Relaxed structures: Im-3m W(110) on Immm Sr2PdO3(001)

6 cells of W(110) on 3 of Sr2PdO3(001), with [1-1-3] along [110]; the film is strained by +2.0% and −2.4% in the plane and +0.4% along its normal. The learned potential PET-MAD placed the film on the substrate, for up to three pairs of terminations. DFT then relaxed up to 6 Å on each side of the interface, with the rest of the substrate held and the rest of the film rigid, and the same atoms of each slab alone.

The interface (O36Pd12Sr24W36), relaxed in r2SCAN+rVV10:
108
Lattice="3.5184 3.9924 0 -7.0367 3.9924 0 0 0 50.4" pbc="T T F"
O -1.757 1.996 6.622
O -5.276 5.989 6.622
O -1.757 5.989 6.622
Sr -3.522 3.991 6.761
Sr -0.003 3.991 6.761
Sr 3.515 3.991 6.761
O -5.284 3.991 8.578
O -1.766 3.991 8.578
O 1.753 3.991 8.578
Pd -1.757 1.994 8.661
Pd -5.275 5.987 8.661
Pd -1.757 5.987 8.661
Sr -3.521 3.992 10.525
Sr -0.003 3.992 10.525
Sr 3.516 3.992 10.525
O -1.758 1.995 10.709
O -5.276 5.987 10.709
O -1.758 5.987 10.709
O 0 0 12.988
O -3.518 3.992 12.988
O 0 3.992 12.988
Sr -1.759 1.996 13.158
Sr 1.759 1.996 13.158
Sr -1.759 5.989 13.158
Pd 0 0 15.037
O -3.518 1.996 15.037
O 0 1.996 15.037
Pd -3.518 3.992 15.037
Pd 0 3.992 15.037
O -3.518 5.989 15.037
Sr -1.759 1.996 16.917
Sr 1.759 1.996 16.917
Sr -1.759 5.989 16.917
O 0 0 17.086
O -3.518 3.992 17.086
O 0 3.992 17.086
O -1.759 1.996 19.378
O 1.759 1.996 19.378
O -1.759 5.989 19.378
Sr 0 0 19.548
Sr -3.518 3.993 19.548
Sr 0 3.993 19.548
Pd -1.759 1.996 21.427
Pd 1.759 1.996 21.427
O -5.277 3.992 21.427
O -1.759 3.992 21.427
O 1.759 3.992 21.427
Pd -1.759 5.989 21.427
Sr 0 0 23.306
Sr -3.518 3.992 23.306
Sr 0 3.992 23.306
O -1.759 1.996 23.476
O 1.759 1.996 23.476
O -1.759 5.989 23.476
O -3.489 3.999 25.694
O 0.019 3.969 25.688
O -6.992 3.974 25.776
Sr -1.725 2.064 25.94
Sr -1.681 5.929 25.935
Sr -5.215 5.952 25.935
Pd -3.485 7.96 27.826
Pd 0.182 3.978 27.909
Pd -3.478 3.971 27.979
O -3.228 1.982 28.108
O 0.219 1.957 28.061
O -3.34 5.985 28.117
Sr -1.539 5.821 29.702
Sr -1.519 2.141 29.754
Sr -5.102 5.924 29.774
O 2.993 4.04 30.652
O -0.647 4.028 31.55
O -3.062 5.515 31.625
W 2.944 4.138 32.508
W -2.411 3.973 32.848
W 0.033 2.673 32.944
W 0.484 5.372 32.871
W -4.7 5.375 32.983
W -1.835 6.763 32.95
W -1.477 1.994 35.061
W -3.816 3.35 35.111
W 1.441 3.355 35.084
W -6.186 4.676 35.142
W -0.887 4.701 35.068
W -3.253 6.038 35.095
W -0.017 2.692 37.33
W -2.357 4.011 37.321
W 2.921 4.008 37.343
W -4.708 5.345 37.338
W 0.576 5.339 37.345
W -1.766 6.661 37.347
W -1.477 2.011 39.575
W -3.822 3.342 39.575
W 1.455 3.342 39.575
W -6.168 4.673 39.575
W -0.89 4.673 39.575
W -3.236 6.004 39.575
W -0.007 2.677 41.808
W -2.353 4.008 41.808
W 2.925 4.008 41.808
W -4.698 5.339 41.808
W 0.579 5.339 41.808
W -1.766 6.67 41.808
W -1.468 2.011 43.966
W -3.813 3.341 43.966
W 1.464 3.341 43.966
W -6.159 4.672 43.966
W -0.881 4.672 43.966
W -3.227 6.003 43.966

The strained slab of Im-3m W(110) alone (W36), relaxed in r2SCAN+rVV10:
36
Lattice="3.5184 3.9924 0 -7.0367 3.9924 0 0 0 25.6" pbc="T T F"
W 0.188 2.65 7.265
W -2.158 3.981 7.265
W 3.12 3.981 7.265
W -4.503 5.312 7.265
W 0.774 5.312 7.265
W -1.571 6.643 7.265
W -1.279 1.984 9.433
W -3.625 3.314 9.433
W 1.653 3.314 9.433
W -5.97 4.645 9.433
W -0.693 4.645 9.433
W -3.038 5.976 9.433
W 0.186 2.649 11.686
W -2.159 3.98 11.687
W 3.118 3.98 11.686
W -4.505 5.311 11.686
W 0.773 5.311 11.687
W -1.573 6.641 11.686
W -1.28 1.984 13.922
W -3.626 3.314 13.922
W 1.652 3.314 13.922
W -5.972 4.645 13.922
W -0.694 4.645 13.922
W -3.04 5.976 13.922
W 0.189 2.649 16.155
W -2.156 3.98 16.155
W 3.121 3.98 16.155
W -4.502 5.311 16.155
W 0.776 5.311 16.155
W -1.57 6.642 16.155
W -1.271 1.983 18.313
W -3.617 3.314 18.313
W 1.661 3.314 18.313
W -5.963 4.644 18.313
W -0.685 4.644 18.313
W -3.03 5.975 18.313
